Relaxed structures: SrRuCoAs2

One point defect at a time was put into SrRuCoAs2: Ru-on-Co antisite; Sr vacancy. The perfect cell has 25 atoms. Its lattice was held, and the atoms relaxed.

SrRuCoAs2 (I-4m2), relaxed in BEEF-vdW (VASP):
{"group": "I-4m2", "cell": {"a": 4.02, "c": 12.111}, "sites": [["As", "4e", 0, 0, 0.3588], ["Co", "2d", 0, 0.5, 0.75], ["Ru", "2c", 0, 0.5, 0.25], ["Sr", "2a", 0, 0, 0]]}

A neutral Ru-on-Co antisite in SrRuCoAs2 (I-4m2), 25-atom cell, relaxed in r2SCAN (our DFT code):
{"group": "I-4", "cell": {"a": 8.871, "c": 12.117}, "sites": [["As", "4f", 0, 0.5, 0.1086], ["As", "8g", 0.0961, 0.8, 0.8918], ["As", "8g", 0.1056, 0.7932, 0.6052], ["Co", "8g", 0.0998, 0.2971, 0.0048], ["Ru", "2a", 0, 0, 0], ["Ru", "2b", 0, 0, 0.5], ["Ru", "8g", 0.1006, 0.3053, 0.5015], ["Sr", "2d", 0, 0.5, 0.75], ["Sr", "8g", 0.0992, 0.8008, 0.2514]]}

A neutral Ru-on-Co antisite in SrRuCoAs2 (I-4m2), 25-atom cell, relaxed in PBEsol (our DFT code):
{"group": "I-4", "cell": {"a": 8.834, "c": 11.824}, "sites": [["As", "4f", 0, 0.5, 0.1117], ["As", "8g", 0.0953, 0.7998, 0.8888], ["As", "8g", 0.1063, 0.7927, 0.6077], ["Co", "8g", 0.0999, 0.2969, 0.0056], ["Ru", "2a", 0, 0, 0], ["Ru", "2b", 0, 0, 0.5], ["Ru", "8g", 0.1004, 0.3056, 0.5018], ["Sr", "2d", 0, 0.5, 0.75], ["Sr", "8g", 0.099, 0.801, 0.2518]]}

A neutral Ru-on-Co antisite in SrRuCoAs2 (I-4m2), 25-atom cell, relaxed in BEEF-vdW (VASP):
{"group": "I-4", "cell": {"a": 8.989, "c": 12.111}, "sites": [["As", "4f", 0, 0.5, 0.1106], ["As", "8g", 0.0951, 0.7998, 0.8897], ["As", "8g", 0.1062, 0.7935, 0.6067], ["Co", "8g", 0.1001, 0.2968, 0.0057], ["Ru", "2a", 0, 0, 0], ["Ru", "2b", 0, 0, 0.5], ["Ru", "8g", 0.1003, 0.3056, 0.502], ["Sr", "2d", 0, 0.5, 0.75], ["Sr", "8g", 0.0991, 0.8007, 0.2519]]}

A neutral Sr vacancy in SrRuCoAs2 (I-4m2), 25-atom cell, relaxed in r2SCAN (our DFT code):
{"group": "I-4", "cell": {"a": 8.871, "c": 12.117}, "sites": [["As", "4e", 0, 0, 0.3597], ["As", "8g", 0.0985, 0.2974, 0.1449], ["As", "8g", 0.0989, 0.2981, 0.8556], ["Co", "2d", 0, 0.5, 0.75], ["Co", "8g", 0.1002, 0.8, 0.2534], ["Ru", "2c", 0, 0.5, 0.25], ["Ru", "8g", 0.0994, 0.8002, 0.7474], ["Sr", "8g", 0.1145, 0.3063, 0.5001]]}

A neutral Sr vacancy in SrRuCoAs2 (I-4m2), 25-atom cell, relaxed in PBEsol (our DFT code):
{"group": "I-4", "cell": {"a": 8.834, "c": 11.824}, "sites": [["As", "4e", 0, 0, 0.3629], ["As", "8g", 0.098, 0.2966, 0.142], ["As", "8g", 0.0986, 0.2971, 0.8585], ["Co", "2d", 0, 0.5, 0.75], ["Co", "8g", 0.1002, 0.8, 0.254], ["Ru", "2c", 0, 0.5, 0.25], ["Ru", "8g", 0.0996, 0.8002, 0.7469], ["Sr", "8g", 0.1105, 0.3056, 0.5002]]}

A neutral Sr vacancy in SrRuCoAs2 (I-4m2), 25-atom cell, relaxed in BEEF-vdW (VASP):
{"group": "I-4", "cell": {"a": 8.989, "c": 12.111}, "sites": [["As", "4e", 0, 0, 0.3619], ["As", "8g", 0.0978, 0.2965, 0.1431], ["As", "8g", 0.0983, 0.297, 0.8574], ["Co", "2d", 0, 0.5, 0.75], ["Co", "8g", 0.1003, 0.7999, 0.2541], ["Ru", "2c", 0, 0.5, 0.25], ["Ru", "8g", 0.0997, 0.8, 0.7467], ["Sr", "8g", 0.1127, 0.3058, 0.5002]]}
